Relaxed surfaces of ZrNi2Si2 (I4/mmm)

Miller indices refer to the conventional cell with roughly a = 3.7 Å, c = 9.8 Å. A slab's termination, or an adsorbate's site, needn't be the most stable one. Unless it was free, the lattice is the bulk crystal's, which may come from another functional.

A (001) slab (4 Ni, 4 Si and 2 Zr atoms), relaxed in RPBE with the first 6 atoms held:
10
Lattice="3.7974 0 0 0 3.7974 0 0 0 23.6149" pbc="T T F"
Zr 0 0 6.687
Si 1.899 1.899 7.207
Ni 1.899 0 8.697
Ni 0 1.899 8.697
Si 0 0 9.971
Zr 1.899 1.899 11.143
Si 0 0 12.316
Ni 1.899 0 13.6
Ni 0 1.899 13.6
Si 1.899 1.899 14.821

A (001) slab with H added as an adsorbate (1 H, 8 Ni, 8 Si and 4 Zr atoms), relaxed in RPBE with the first 12 atoms held:
21
Lattice="3.7974 3.7974 0 -3.7974 3.7974 0 0 0 23.6149" pbc="T T F"
Zr 0 0 6.687
Zr 0 3.797 6.687
Si -1.899 1.899 7.207
Si 1.899 1.899 7.207
Ni 0 1.899 8.697
Ni -1.899 3.797 8.697
Ni 1.899 3.797 8.697
Ni 0 5.696 8.697
Si 0 0 9.971
Si 0 3.797 9.971
Zr -1.899 1.899 11.143
Zr 1.899 1.899 11.143
Si 0 0 12.319
Si 0 3.797 12.319
Ni 0.045 1.899 13.619
Ni -1.899 3.842 13.619
Ni 1.899 3.753 13.619
Ni -0.045 5.696 13.619
Si -1.899 1.899 14.74
Si 1.899 1.899 14.997
H 1.899 1.899 16.506

A (001) slab with H added as an adsorbate (1 H, 8 Ni, 8 Si and 4 Zr atoms), relaxed in RPBE with the first 12 atoms held:
21
Lattice="3.7974 3.7974 0 -3.7974 3.7974 0 0 0 23.6149" pbc="T T F"
Si -1.899 1.899 6.294
Si 1.899 1.899 6.294
Ni 0 1.899 7.515
Ni -1.899 3.797 7.515
Ni 1.899 3.797 7.515
Ni 0 5.696 7.515
Si 0 0 8.799
Si 0 3.797 8.799
Zr -1.899 1.899 9.971
Zr 1.899 1.899 9.971
Si 0 0 11.143
Si 0 3.797 11.143
Ni 0 1.899 12.369
Ni -1.899 3.797 12.41
Ni 1.899 3.797 12.41
Ni 0 5.696 12.452
Si -1.78 1.899 13.846
Si 1.78 1.899 13.846
Zr 0 3.974 14.556
Zr 0 7.418 14.556
H 0 5.696 15.78
